Relaxed crystal structures

UReO6 (P4/mmm), relaxed in r2SCAN+rVV10:
{"group": "P4/mmm", "cell": {"a": 3.946, "c": 7.964}, "sites": [["U", "1a", 0, 0, 0], ["Re", "1b", 0, 0, 0.5], ["O", "2e", 0, 0.5, 0.5], ["O", "2f", 0, 0.5, 0], ["O", "2g", 0, 0, 0.2664]]}

UReO6 (R-3), relaxed in r2SCAN+rVV10:
{"group": "R-3", "cell": {"a": 5.294, "c": 13.837}, "sites": [["U", "3a", 0, 0, 0], ["Re", "3b", 0, 0, 0.5], ["O", "18f", 0.275, 0.3522, 0.0881]]}

UReO6 (P21/c), relaxed in r2SCAN+rVV10:
{"group": "P2_1/c", "cell": {"a": 7.362, "b": 5.34, "c": 13.143, "beta": 106}, "sites": [["U", "4e", 0.8368, 0.1072, 0.1461], ["Re", "4e", 0.2909, 0.3675, 0.0916], ["O", "4e", 0.9362, 0.3895, 0.229], ["O", "4e", 0.7408, 0.8217, 0.0672], ["O", "4e", 0.1303, 0.1293, 0.0958], ["O", "4e", 0.3122, 0.4992, 0.2157], ["O", "4e", 0.5242, 0.284, 0.1042], ["O", "4e", 0.2052, 0.6211, 1.0092]]}

UReO6 (P21/m), relaxed in r2SCAN+rVV10:
{"group": "P2_1/m", "cell": {"a": 4.145, "b": 8.216, "c": 7.351, "beta": 105.42}, "sites": [["U", "2a", 0, 0, 0], ["Re", "2e", 0.3306, 0.25, 0.4345], ["O", "2b", 0.5, 0, 0], ["O", "2e", 0.3511, 0.25, 0.6681], ["O", "2e", 0.7375, 0.25, 0.4234], ["O", "2e", 0.9893, 0.25, 0.9675], ["O", "4f", 0.1759, 0.064, 0.3233]]}

UReO6 (R32), relaxed in r2SCAN+rVV10:
{"group": "R32", "cell": {"a": 5.304, "c": 138.833}, "sites": [["U", "6c", 0, 0, 0.6756], ["U", "6c", 0, 0, 0.0267], ["U", "6c", 0, 0, 0.3778], ["U", "6c", 0, 0, 0.729], ["U", "6c", 0, 0, 0.0802], ["Re", "6c", 0, 0, 0.4307], ["Re", "6c", 0, 0, 0.7793], ["Re", "6c", 0, 0, 0.1279], ["Re", "6c", 0, 0, 0.4769], ["Re", "6c", 0, 0, 0.8257], ["O", "9d", 0.6217, 0, 0], ["O", "18f", 0.7116, 0.6667, 0.0178], ["O", "18f", 0.2885, 0.3333, 0.0356], ["O", "18f", 0.3778, -0.0005, 0.0534], ["O", "18f", 0.9509, 0.6646, 0.0713], ["O", "18f", 0.0997, 0.3455, 0.0893], ["O", "18f", 0.5389, -0.0027, 0.1049], ["O", "18f", 0.8063, 0.6674, 0.1203], ["O", "18f", 0.1891, 0.3338, 0.1357], ["O", "18f", 0.481, -0.0011, 0.1512], ["O", "9e", 0.517, 0, 0.5]]}

UReO6 (P212121), relaxed in r2SCAN+rVV10:
{"group": "P2_12_12_1", "cell": {"a": 7.453, "b": 5.257, "c": 12.794}, "sites": [["U", "4a", 0.8866, 0.3595, 0.1495], ["Re", "4a", 0.3648, 0.6143, 0.089], ["O", "4a", 0.9296, 0.6556, 0.2298], ["O", "4a", 0.8747, 0.0597, 0.0711], ["O", "4a", 0.1779, 0.4119, 0.0867], ["O", "4a", 0.3285, 0.7418, 0.2129], ["O", "4a", 0.5717, 0.4685, 0.104], ["O", "4a", 0.3697, 0.889, 0.0128]]}

UReO6 (P21), relaxed in r2SCAN+rVV10:
{"group": "P2_1", "cell": {"a": 38.066, "b": 5.301, "c": 5.262, "beta": 86.01}, "sites": [["U", "2a", 0.0131, 0.129, 0.7113], ["U", "2a", 0.0855, 0.8637, 0.1736], ["U", "2a", 0.1125, 0.3632, 0.7261], ["U", "2a", 0.1851, 0.5936, 0.1889], ["U", "2a", 0.2165, 0.1181, 0.6274], ["Re", "2a", 0.3035, 0.8351, 0.3521], ["Re", "2a", 0.3045, 0.3339, 0.8508], ["Re", "2a", 0.4014, 0.8312, 0.2982], ["Re", "2a", 0.4022, 0.332, 0.799], ["Re", "2a", 0.4997, 0.8324, 0.2507], ["O", "2a", 0.0345, 0.8862, 0.3898], ["O", "2a", 0.0642, 0.1098, 0.8732], ["O", "2a", 0.1334, 0.6156, 0.0361], ["O", "2a", 0.163, 0.3792, 0.5108], ["O", "2a", 0.0317, 0.3998, 0.5279], ["O", "2a", 0.0671, 0.5925, 0.0102], ["O", "2a", 0.1296, 0.0839, 0.8827], ["O", "2a", 0.1789, 0.8895, 0.3784], ["O", "2a", 0.2286, 0.3857, 0.3978], ["O", "2a", 0.0007, 0.8466, 0.9116], ["O", "2a", 0.0999, 0.1406, 0.3611], ["O", "2a", 0.1005, 0.6467, 0.5398], ["O", "2a", 0.189, 0.3128, -0.0165], ["O", "2a", 0.2085, 0.8342, 0.8527], ["O", "2a", 0.2547, 0.8941, 0.4065], ["O", "2a", 0.2564, 0.2651, 0.8428], ["O", "2a", 0.3067, 1.0899, 0.1062], ["O", "2a", 0.3013, 0.5781, 0.5967], ["O", "2a", 0.311, 1.077, 0.6024], ["O", "2a", 0.2974, 0.5895, 0.0977], ["O", "2a", 0.3524, 0.795, 0.3111], ["O", "2a", 0.353, 0.3707, 0.8375], ["O", "2a", 0.3993, 1.0848, 0.053], ["O", "2a", 0.4043, 0.5789, 0.5445], ["O", "2a", 0.3979, 1.0791, 0.5539], ["O", "2a", 0.4059, 0.5851, 0.044], ["O", "2a", 0.4511, 0.8635, 0.2785], ["O", "2a", 0.4514, 0.3005, 0.771], ["O", "2a", 0.5031, 1.0851, 0.0014], ["O", "2a", 0.5031, 1.0792, 0.5013]]}

UReO6 (P21/c), relaxed in r2SCAN+rVV10:
{"group": "P2_1/n", "cell": {"a": 8.482, "b": 5.336, "c": 11.197, "beta": 97.61}, "sites": [["U", "4e", 0.4353, 0.1213, 0.2673], ["Re", "4e", 0.2662, 0.3501, 0.5549], ["O", "4e", 0.3016, 0.4019, 0.2343], ["O", "4e", 0.5654, 0.8393, 0.3002], ["O", "4e", 0.3582, 0.1382, 0.4676], ["O", "4e", 0.1386, 0.492, 0.4399], ["O", "4e", 0.129, 0.2254, 0.6416], ["O", "4e", 0.3777, 0.6092, 0.6106]]}

UReO6 (Pc), relaxed in r2SCAN+rVV10:
{"group": "Pc", "cell": {"a": 7.533, "b": 5.947, "c": 5.658, "beta": 92.55}, "sites": [["U", "2a", 0, 0.2482, 0], ["Re", "2a", 0.4981, 0.2725, 0.1673], ["O", "2a", 0.0267, 0.4479, 0.2758], ["O", "2a", 0.3031, 0.1479, 0.0443], ["O", "2a", 0.4344, 0.4677, 0.7614], ["O", "2a", 0.5589, 0.1319, 0.4196], ["O", "2a", 0.6959, 0.297, 0.0124], ["O", "2a", 0.9672, 0.0511, 0.7249]]}

UReO6 (P21/c), relaxed in r2SCAN+rVV10:
{"group": "P2_1/a", "cell": {"a": 11.485, "b": 8.33, "c": 5.373, "beta": 113.9}, "sites": [["U", "4e", 0.1773, -0.0024, 0.0118], ["Re", "4e", 0.0286, 0.361, 0.9324], ["O", "4e", 0.1151, 0.0461, 0.6641], ["O", "4e", 0.2497, -0.0554, 0.3607], ["O", "4e", 1.0027, 0.1566, 0.043], ["O", "4e", 0.197, 0.2873, 0.0574], ["O", "4e", 0.1131, 0.5737, -0.022], ["O", "4e", 0.9635, 0.3519, 0.5925]]}

UReO6 (P-3), relaxed in r2SCAN+rVV10:
{"group": "P-3", "cell": {"a": 5.301, "c": 41.678}, "sites": [["U", "1a", 0, 0, 0], ["U", "2c", 0, 0, 0.1779], ["U", "2d", "1/3", "2/3", 0.0593], ["U", "2d", "1/3", "2/3", 0.2376], ["U", "2d", "1/3", "2/3", 0.8814], ["Re", "1b", 0, 0, 0.5], ["Re", "2c", 0, 0, 0.3456], ["Re", "2d", "1/3", "2/3", 0.3966], ["Re", "2d", "1/3", "2/3", 0.5516], ["Re", "2d", "1/3", "2/3", 0.7053], ["O", "6g", -0.0001, 0.3778, 0.911], ["O", "6g", 0.0004, 0.4771, 0.5773], ["O", "6g", 0.0118, 0.5792, 0.7319], ["O", "6g", 0.0446, 0.3333, 0.0297], ["O", "6g", 0.0446, 0.7107, 0.8517], ["O", "6g", 0.0466, 0.7152, 0.2079], ["O", "6g", 0.1272, 0.3358, 0.68], ["O", "6g", 0.1389, 0.3343, 0.3712], ["O", "6g", 0.147, 0.8132, 0.5258]]}

UReO6 (P-3), relaxed in r2SCAN:
{"group": "P-3", "cell": {"a": 5.349, "c": 41.754}, "sites": [["U", "1a", 0, 0, 0], ["U", "2c", 0, 0, 0.1786], ["U", "2d", "1/3", "2/3", 0.0595], ["U", "2d", "1/3", "2/3", 0.2385], ["U", "2d", "1/3", "2/3", 0.881], ["Re", "1b", 0, 0, 0.5], ["Re", "2c", 0, 0, 0.3467], ["Re", "2d", "1/3", "2/3", 0.3973], ["Re", "2d", "1/3", "2/3", 0.5512], ["Re", "2d", "1/3", "2/3", 0.704], ["O", "6g", -0.0001, 0.3874, 0.9107], ["O", "6g", 0.0006, 0.4894, 0.5767], ["O", "6g", 0.0116, 0.5611, 0.7308], ["O", "6g", 0.0542, 0.3333, 0.0298], ["O", "6g", 0.0545, 0.7206, 0.8512], ["O", "6g", 0.0578, 0.726, 0.2086], ["O", "6g", 0.1406, 0.3355, 0.679], ["O", "6g", 0.1513, 0.3344, 0.3721], ["O", "6g", 0.1585, 0.8247, 0.5256]]}
